Relaxed structures from a DFT study of these cases:
- P in place of one Si atom in the top plane of the Si-terminated NbSi2(10-12) surface
- P in place of one Si atom 0.4 Å below the Si-terminated NbSi2(10-12) surface
- P in place of one Si atom 1.9 Å below the Si-terminated NbSi2(10-12) surface
- P in place of one Si atom 4.1 Å below the Si-terminated NbSi2(10-12) surface

They can include metastable forms, forms that only their symmetry keeps from distorting, and reference structures, such as a clean host or a free molecule. Many lattices were held, and may come from another functional. Learned potentials proposed many of the starting structures, and made any amorphous part.

A slab (24 Nb, 1 P and 51 Si atoms), relaxed in rev-vdW-DF2 with the first 24 atoms held:
76
Lattice="9.6135 0 0 0 10.6258 0 0 0 23.9" pbc="T T F"
Si 1.15 6.619 5.537
Si 5.957 6.619 5.537
Si 3.553 10.208 5.5
Si 8.36 10.208 5.5
Si 2.403 2.51 5.987
Si 7.21 2.51 5.987
Si 3.657 5.579 6.362
Si 8.464 5.579 6.362
Nb 1.202 9.098 6.381
Nb 6.008 9.098 6.381
Nb 0 1.47 6.812
Nb 4.807 1.47 6.812
Nb 1.202 4.468 7.243
Nb 6.008 4.468 7.243
Si 3.657 7.987 7.262
Si 8.464 7.987 7.262
Si 2.403 0.43 7.637
Si 7.21 0.43 7.637
Si 3.553 3.358 8.124
Si 8.36 3.358 8.124
Si 1.15 6.947 8.087
Si 5.957 6.947 8.087
Si 0 9.874 8.573
Si 4.807 9.874 8.573
Si 1.253 2.302 8.931
Si 6.059 2.304 8.933
Nb 3.595 5.83 8.977
Nb 8.403 5.83 8.975
Nb 2.391 8.824 9.415
Nb 7.197 8.825 9.414
Nb 3.595 1.198 9.838
Nb 8.402 1.198 9.84
Si 1.246 4.711 9.827
Si 6.053 4.712 9.826
Si 4.793 7.802 10.216
Si 9.601 7.801 10.217
Si 1.133 0.092 10.731
Si 5.939 0.096 10.729
Si 3.554 3.686 10.701
Si 8.367 3.687 10.689
Si 2.384 6.617 11.148
Si 7.185 6.623 11.144
Nb 1.201 2.581 11.558
Nb 6.009 2.586 11.564
Si 3.65 9.689 11.565
Si 8.458 9.692 11.562
Nb 0.005 5.605 11.969
Nb 4.809 5.603 11.97
Si 3.653 1.471 12.439
Si 8.467 1.481 12.449
Nb 1.176 8.563 12.413
Nb 5.984 8.578 12.407
Si 2.386 4.555 12.806
Si 7.214 4.576 12.756
Si 3.524 7.45 13.273
Si 8.332 7.455 13.266
Si 1.179 0.382 13.36
Si 5.994 0.391 13.357
Si 4.79 3.323 13.787
Si 9.603 3.336 13.796
Nb 3.58 9.911 14.149
Nb 8.381 9.915 14.143
Si 1.189 6.467 14.29
Si 5.984 6.464 14.262
Nb 2.392 2.342 14.515
Nb 7.187 2.374 14.527
Nb 3.635 5.287 14.943
Nb 8.371 5.282 14.94
Si 6.03 8.942 15.045
Si 1.207 8.939 15.05
Si 0.027 1.326 15.307
Si 4.843 1.304 15.314
P 6.011 4.404 15.634
Si 1.17 4.405 15.688
Si 3.951 7.718 15.67
Si 8.711 7.728 15.668

A slab (24 Nb, 1 P and 51 Si atoms), relaxed in rev-vdW-DF2 with the first 24 atoms held:
76
Lattice="9.6135 0 0 0 10.6258 0 0 0 23.9" pbc="T T F"
Si 1.15 6.619 5.537
Si 5.957 6.619 5.537
Si 3.553 10.208 5.5
Si 8.36 10.208 5.5
Si 2.403 2.51 5.987
Si 7.21 2.51 5.987
Si 3.657 5.579 6.362
Si 8.464 5.579 6.362
Nb 1.202 9.098 6.381
Nb 6.008 9.098 6.381
Nb 0 1.47 6.812
Nb 4.807 1.47 6.812
Nb 1.202 4.468 7.243
Nb 6.008 4.468 7.243
Si 3.657 7.987 7.262
Si 8.464 7.987 7.262
Si 2.403 0.43 7.637
Si 7.21 0.43 7.637
Si 3.553 3.358 8.124
Si 8.36 3.358 8.124
Si 1.15 6.947 8.087
Si 5.957 6.947 8.087
Si 0 9.874 8.573
Si 4.807 9.874 8.573
Si 1.252 2.304 8.933
Si 6.06 2.306 8.932
Nb 3.593 5.83 8.975
Nb 8.402 5.832 8.978
Nb 2.392 8.821 9.414
Nb 7.196 8.824 9.414
Nb 3.597 1.2 9.838
Nb 8.405 1.198 9.83
Si 1.246 4.715 9.829
Si 6.053 4.715 9.829
Si 4.795 7.799 10.22
Si 9.602 7.798 10.22
Si 1.136 0.092 10.719
Si 5.94 0.093 10.727
Si 3.555 3.691 10.699
Si 8.366 3.691 10.7
Si 2.387 6.615 11.154
Si 7.19 6.617 11.155
Nb 1.206 2.578 11.568
Nb 6.006 2.584 11.555
Si 3.648 9.692 11.56
Si 8.457 9.692 11.559
Nb 0.006 5.615 11.968
Nb 4.813 5.603 11.974
Si 3.669 1.476 12.45
Si 8.457 1.478 12.41
Nb 1.178 8.578 12.41
Nb 5.984 8.571 12.41
Si 2.389 4.558 12.802
Si 7.199 4.553 12.802
Si 1.17 0.402 13.348
Si 5.993 0.391 13.348
Si 3.533 7.455 13.275
Si 8.335 7.466 13.276
Si 4.798 3.334 13.799
Si 9.611 3.326 13.814
Nb 3.574 9.923 14.137
Nb 8.409 9.946 14.151
Si 1.183 6.469 14.295
Si 5.991 6.475 14.303
Nb 2.379 2.328 14.523
Nb 7.235 2.327 14.518
Nb 3.607 5.303 14.943
Nb 8.412 5.304 14.939
Si 1.241 8.895 15.046
Si 6.025 8.97 15.043
P 0.015 1.315 15.275
Si 4.858 1.324 15.31
Si 1.18 4.43 15.696
Si 5.991 4.383 15.685
Si 3.922 7.737 15.674
Si 8.719 7.743 15.674

A slab (24 Nb, 1 P and 51 Si atoms), relaxed in rev-vdW-DF2 with the first 24 atoms held:
76
Lattice="9.6135 0 0 0 10.6258 0 0 0 23.9" pbc="T T F"
Si 1.15 6.619 5.537
Si 5.957 6.619 5.537
Si 3.553 10.208 5.5
Si 8.36 10.208 5.5
Si 2.403 2.51 5.987
Si 7.21 2.51 5.987
Si 3.657 5.579 6.362
Si 8.464 5.579 6.362
Nb 1.202 9.098 6.381
Nb 6.008 9.098 6.381
Nb 0 1.47 6.812
Nb 4.807 1.47 6.812
Nb 1.202 4.468 7.243
Nb 6.008 4.468 7.243
Si 3.657 7.987 7.262
Si 8.464 7.987 7.262
Si 2.403 0.43 7.637
Si 7.21 0.43 7.637
Si 3.553 3.358 8.124
Si 8.36 3.358 8.124
Si 1.15 6.947 8.087
Si 5.957 6.947 8.087
Si 0 9.874 8.573
Si 4.807 9.874 8.573
Si 1.252 2.303 8.929
Si 6.058 2.304 8.945
Nb 3.597 5.831 8.975
Nb 8.401 5.83 8.976
Nb 2.39 8.824 9.411
Nb 7.197 8.827 9.413
Nb 3.595 1.197 9.836
Nb 8.405 1.198 9.837
Si 1.244 4.713 9.825
Si 6.054 4.714 9.826
Si 4.797 7.799 10.217
Si 9.598 7.803 10.217
Si 1.134 0.089 10.727
Si 5.947 0.105 10.726
Si 3.554 3.688 10.695
Si 8.364 3.684 10.696
Si 2.385 6.62 11.144
Si 7.188 6.622 11.146
Nb 1.205 2.575 11.552
Nb 5.991 2.603 11.602
Si 3.648 9.676 11.557
Si 8.457 9.69 11.565
Nb 0.003 5.609 11.964
Nb 4.811 5.599 11.963
Si 3.65 1.444 12.427
Si 8.475 1.474 12.443
Nb 1.176 8.564 12.409
Nb 5.982 8.567 12.411
Si 2.365 4.565 12.767
Si 7.226 4.582 12.785
Si 5.987 0.374 13.339
Si 3.526 7.451 13.264
Si 8.333 7.459 13.274
Si 1.179 0.389 13.355
Si 9.609 3.329 13.801
P 4.815 3.288 13.872
Nb 3.583 9.916 14.14
Nb 8.386 9.924 14.147
Si 1.184 6.471 14.292
Si 5.998 6.474 14.289
Nb 7.183 2.346 14.493
Nb 2.425 2.352 14.497
Nb 3.624 5.258 14.89
Nb 8.416 5.303 14.944
Si 1.217 8.96 15.044
Si 6.014 8.96 15.056
Si 0.059 1.332 15.312
Si 4.89 1.272 15.342
Si 1.194 4.396 15.682
Si 5.999 4.417 15.705
Si 3.942 7.699 15.655
Si 8.722 7.734 15.671

A slab (24 Nb, 1 P and 51 Si atoms), relaxed in rev-vdW-DF2 with the first 24 atoms held:
76
Lattice="9.6135 0 0 0 10.6258 0 0 0 23.9" pbc="T T F"
Si 1.15 6.619 5.537
Si 5.957 6.619 5.537
Si 3.553 10.208 5.5
Si 8.36 10.208 5.5
Si 2.403 2.51 5.987
Si 7.21 2.51 5.987
Si 3.657 5.579 6.362
Si 8.464 5.579 6.362
Nb 1.202 9.098 6.381
Nb 6.008 9.098 6.381
Nb 0 1.47 6.812
Nb 4.807 1.47 6.812
Nb 1.202 4.468 7.243
Nb 6.008 4.468 7.243
Si 3.657 7.987 7.262
Si 8.464 7.987 7.262
Si 2.403 0.43 7.637
Si 7.21 0.43 7.637
Si 3.553 3.358 8.124
Si 8.36 3.358 8.124
Si 1.15 6.947 8.087
Si 5.957 6.947 8.087
Si 0 9.874 8.573
Si 4.807 9.874 8.573
Si 1.25 2.308 8.927
Si 6.061 2.303 8.93
Nb 3.593 5.832 8.978
Nb 8.395 5.829 8.977
Nb 2.388 8.821 9.418
Nb 7.21 8.834 9.453
Nb 3.595 1.201 9.835
Si 1.245 4.715 9.826
Si 6.043 4.711 9.827
Nb 8.4 1.174 9.851
Si 0.004 7.77 10.202
Si 4.79 7.798 10.22
Si 1.162 0.109 10.712
Si 5.902 0.107 10.72
Si 3.552 3.689 10.698
Si 8.358 3.685 10.69
Si 2.382 6.617 11.164
Si 7.184 6.593 11.159
Nb 1.192 2.582 11.549
P 8.476 9.701 11.536
Nb 6.006 2.584 11.555
Si 3.645 9.685 11.565
Nb -0.001 5.601 11.967
Nb 4.804 5.606 11.972
Si 3.66 1.477 12.442
Si 8.472 1.515 12.45
Nb 1.142 8.582 12.398
Nb 6.004 8.579 12.39
Si 7.192 4.549 12.808
Si 2.384 4.552 12.804
Si 1.185 0.401 13.337
Si 5.962 0.402 13.349
Si 8.316 7.41 13.298
Si 3.52 7.46 13.277
Si 4.797 3.337 13.799
Si 9.609 3.346 13.804
Nb 8.384 9.907 14.05
Nb 3.576 9.922 14.14
Si 1.177 6.475 14.294
Si 5.978 6.475 14.3
Nb 2.395 2.34 14.519
Nb 7.204 2.334 14.521
Nb 3.598 5.309 14.943
Nb 8.404 5.308 14.95
Si 1.196 8.976 15.032
Si 6.028 8.957 15.024
Si 0.038 1.305 15.298
Si 4.845 1.332 15.321
Si 1.171 4.402 15.698
Si 5.975 4.397 15.695
Si 3.912 7.739 15.672
Si 8.742 7.752 15.677
